Relaxed structures: amorphous Al66Nb27Hf7 oxide

A learned potential made each cell by melting and quenching, and DFT then relaxed it at 0 K.

A cell of the glass, with its volume free (Al24Hf2Nb10O65), relaxed in r2SCAN+rVV10:
101
Lattice="10.4589 0 0 0 10.4589 0 0 0 10.4589" pbc="T T T"
Al 4.737 1.771 0.174
Al 0.112 6.885 0.318
O 6.46 7.826 0.296
O 9.336 8.26 0.336
Al 7.824 1.99 0.575
Nb 2.04 3.78 0.716
O 0.567 5.179 0.728
O 3.138 5.656 0.676
O 5.694 0.031 0.825
O 0.055 2.843 0.86
Al 2.531 7.3 0.922
O 8.351 5.873 1.081
O 3.71 8.591 1.092
O 2.287 2.038 1.309
Al 6.909 4.861 1.327
Al 9.567 4.356 1.465
O 0.241 9.97 1.512
O 7.97 3.489 1.606
O 1.045 7.44 1.837
O 7.792 0.977 2.038
O 5.079 2.111 2.006
Al 1.219 0.855 2.107
Al 6.089 0.658 2.498
O 5.559 4.935 2.517
O 2.921 4.005 2.848
Al 0.067 8.577 2.824
Al 3.733 9.126 2.798
O 2.494 10.352 2.87
O 10.421 4.319 3.049
Al 4.633 3.421 3.097
O 5.256 9.767 3.297
O 0.101 1.309 3.443
O 3.738 7.343 3.35
Al 8.75 0.813 3.531
O 9.498 7.122 3.496
O 6.685 7.314 3.511
Al 5.227 6.378 3.557
O 8.965 9.501 3.636
Nb 1.444 4.345 4.084
O 6.757 0.87 4.194
O 1.201 8.67 4.246
Nb 8.192 7.885 4.443
O 1.624 6.054 4.556
O 4.936 2.919 4.748
Al 2.543 7.605 4.726
Al 2.008 10.292 4.663
O 2.341 1.571 4.878
O 3.493 9.299 5.022
O 8.832 1.63 5.146
O 7.389 3.713 5.07
Al 5.209 9.912 5.109
O 5.163 5.682 5.178
Al 0.165 1.671 5.283
O 0.593 3.378 5.507
Nb 6.899 1.916 5.769
O 8.033 6.305 5.817
O 6.609 9.006 5.824
O 0.597 0.068 5.881
Al 3.685 2.155 5.851
O 2.93 4.051 5.927
O 5.032 0.899 6.128
Nb 6.725 4.928 6.286
O 3.192 7.095 6.296
O 9.054 8.47 6.284
Al 3.853 5.485 6.467
Al 0.183 9.313 7.061
O 7.615 0.787 7.189
O 6.38 3.13 7.301
O 0.109 5.069 7.259
O 0.55 7.54 7.302
Nb 1.472 3.774 7.359
O 2.756 2.053 7.491
Nb 9.301 6.521 7.498
Nb 7.601 9.394 7.496
O 0.056 2.321 7.578
O 5.194 5.283 7.611
O 2.071 9.563 7.794
O 7.862 4.988 7.857
O 2.732 5.326 8.114
Hf 2.44 7.636 8.113
O 7.758 7.588 8.415
O 9.516 9.643 8.404
Al 2.484 0.645 8.61
O 6.03 9.51 8.57
Al 7.024 3.643 8.927
O 4.155 7.436 9.242
O 1.378 3.443 9.321
O 9.564 6.304 9.35
Nb 10.203 2.186 9.437
Hf 4.356 5.34 9.515
O 0.939 0.606 9.61
O 8.612 3.211 9.565
O 3.853 0.515 9.684
O 1.534 7.524 9.897
O 6.354 2.278 10.02
O 6.257 4.903 10.105
O 8.944 0.853 10.217
O 3.825 3.421 10.24
Al 8.052 7.157 10.206
Nb 5.202 9.048 10.208
Al 9.993 9.863 10.277

A cell of the glass, with its volume free (Al24Hf2Nb10O65), relaxed in r2SCAN+rVV10:
101
Lattice="10.5336 0 0 0 10.5336 0 0 0 10.5336" pbc="T T T"
O 6.388 2.716 0.111
O 4.88 8.101 0.314
Nb 6.42 4.688 0.403
Hf 6.624 9.057 0.424
O 7.891 0.325 0.539
O 0.1 0.247 0.595
O 9.477 2.564 0.65
O 4.643 5.367 0.616
O 5.308 0.152 0.658
Al 0.437 9.072 0.656
O 2.219 9.062 0.825
O 7.988 7.629 0.902
Nb 4.854 1.817 1.202
O 10.271 5.807 1.194
O 2.614 6.675 1.408
Nb 10.53 3.876 1.465
O 1.043 2.214 1.992
Al 3.465 5.186 2.005
O 7.036 4.677 2.119
O 10.22 8.434 2.125
O 3.372 1.036 2.169
Al 2.761 9.917 2.225
Al 7.703 0.611 2.284
Al 0.074 0.778 2.283
O 1.832 4.383 2.263
O 7.19 9.431 2.423
O 4.118 3.421 2.501
Al 8.456 8.164 2.633
Al 0.132 6.793 2.766
O 6.348 1.563 2.903
O 9.338 3.805 2.993
O 1.322 10.464 3.113
O 9.166 1.104 3.188
Nb 2.477 2.627 3.3
O 8.931 6.535 3.282
O 4.034 5.887 3.563
Al 8.043 5.052 3.652
O 3.214 9.011 3.659
O 1.355 6.913 3.949
Al 3.047 7.263 4.108
O 8.714 8.773 4.339
O 0.796 2.845 4.422
Al 9.499 2.631 4.532
O 3.078 1.213 4.648
O 6.507 5.431 4.567
Al 6.336 1.769 4.671
Al 2.179 10.153 4.713
O 2.901 3.947 4.849
Al 4.675 4.627 4.772
O 5.139 2.915 5.205
O 7.904 2.128 5.325
O 9.04 4.479 5.258
O 0.486 10.008 5.395
O 3.933 7.691 5.642
O 5.609 0.504 5.798
Al 1.533 3.515 5.922
Nb 9.51 9.023 5.907
Al 6.266 6.393 6.033
Al 4.069 1.696 6.121
O 10.18 1.858 6.289
O 6.529 8.188 6.261
O 4.811 5.4 6.413
O 2.642 10.042 6.529
O 9.737 7.285 6.677
O 8.324 10.366 6.667
O 2.344 2.188 6.84
O 1.813 7.248 6.897
Al 8.547 1.792 7.055
O 0.656 4.491 7.09
Nb 9.057 5.037 7.081
Nb 6.395 9.794 7.131
O 7.482 5.946 7.184
Hf 0.892 0.636 7.313
Nb 3.398 8.327 7.28
O 8.513 3.454 7.772
O 0.056 9.378 7.806
O 4.548 1.958 7.866
O 4.826 9.518 8.033
Al 4.371 5.171 8.101
O 7.086 1.366 8.233
Nb 0.542 7.548 8.247
O 2.925 4.2 8.443
O 4.141 6.889 8.543
O 9.626 1.148 8.708
Al 3.016 2.418 8.696
Al 5.909 2.582 8.827
O 5.691 4.308 8.847
Al 1.22 4.756 8.804
O 9.99 5.874 8.807
O 2.252 8.645 8.954
O 7.316 9.431 9.007
O 1.641 1.325 9.084
Al 8.156 0.445 9.381
O 1.746 6.318 9.443
Al 0.167 1.797 10.046
O 0.773 3.588 10.04
O 10.199 8.045 10.027
O 7.809 5.506 10.087
O 3.833 2.373 10.316
Nb 3.183 7.464 10.374
Al 9.173 6.589 10.464

A cell of the glass, with its volume free (Al24Hf2Nb10O65), relaxed in r2SCAN+rVV10:
101
Lattice="10.424 0 0 0 10.424 0 0 0 10.424" pbc="T T T"
O 6.527 8.14 0.096
Nb 1.008 0.244 0.151
Al 2.783 7.682 0.223
O 7.309 5.292 0.391
Al 8.255 8.742 0.492
Nb 8.719 1.629 0.606
Al 9.062 5.632 0.662
O 4.495 1.64 0.925
O 0.362 1.987 0.879
O 6.891 2.532 0.918
O 9.972 9.563 0.892
Al 5.601 5.813 0.988
Al 3.507 3.421 1.226
O 4.033 6.862 1.262
O 9.083 7.245 1.473
O 4.949 4.293 1.738
O 9.715 4.306 1.709
O 1.602 7.514 1.743
O 1.974 10.392 1.736
O 2.197 4.703 1.791
Al 5.937 8.457 1.77
O 4.577 9.523 1.885
Al 0.956 3.38 2.004
Al 0.013 8.246 2.121
O 7.449 9.303 2.12
O 2.567 2.36 2.297
Nb 3.679 0.655 2.424
O 8.651 1.323 2.44
Al 6.095 3.124 2.403
Al 2.748 6.272 2.404
O 6.224 6.798 2.435
O 7.268 4.202 3.084
O 5.238 1.914 3.348
Al 8.4 10.191 3.297
Al 8.972 3.699 3.397
O 9.869 9.225 3.483
O 0.279 3.131 3.595
Nb 7.341 6.19 3.931
O 3.289 6.524 4.064
O 3.702 0.218 4.312
O 9.067 5.328 4.258
O 8.65 2.568 4.748
O 4.156 3.986 4.689
O 7.765 7.825 4.674
O 7.533 0.021 4.839
O 0.08 7.303 4.916
O 1.838 8.965 4.939
Hf 4.218 2.027 5.148
O 2.215 2.211 5.149
O 5.297 8.7 5.082
O 10.39 0.517 5.22
Al 0.085 9.116 5.233
Nb 0.405 2.257 5.34
O 1.492 4.947 5.307
O 6.392 5.68 5.357
Nb 3.302 5.343 5.562
Nb 3.5 8.808 5.639
Al 7.652 1.567 5.694
Al 6.893 9.008 5.698
Nb 10.237 5.799 5.828
O 6.072 2.199 6.105
O 9.9 3.835 6.473
O 3.519 7.079 6.624
O 9.741 8.979 6.923
O 8.553 6.369 6.989
O 4.953 4.884 7.104
Al 6.851 5.75 7.106
O 3.427 9.837 7.144
O 8.466 1.268 7.247
O 3.89 2.492 7.238
O 0.903 1.952 7.372
O 7 9.388 7.449
Al 5.618 3.209 7.505
O 0.599 6.589 7.454
O 2.603 4.846 7.665
O 7.21 4.199 7.934
O 5.961 7.032 7.951
Al 8.713 10.026 8.006
Hf 9.589 2.774 8.127
Al 9.52 7.397 8.132
Nb 2.396 2.804 8.388
Nb 4.095 6.135 8.452
Al 1.047 5.533 8.83
Al 5.941 8.626 8.853
Al 3.407 9.86 8.908
O 0.733 3.805 9.029
O 5.87 2.559 9.112
O 4.119 8.038 9.197
O 8.783 8.61 9.197
O 9.815 0.811 9.332
O 2.388 0.964 9.297
O 5.098 10.258 9.315
O 9.895 6.106 9.571
O 2.409 6.304 9.617
O 5.096 5.246 9.738
Al 6.941 3.877 9.765
O 8.638 3.187 9.852
O 3.129 3.385 9.944
O 2.021 9.089 9.864
Al 5.821 1.194 10.22
O 7.507 0.32 10.313
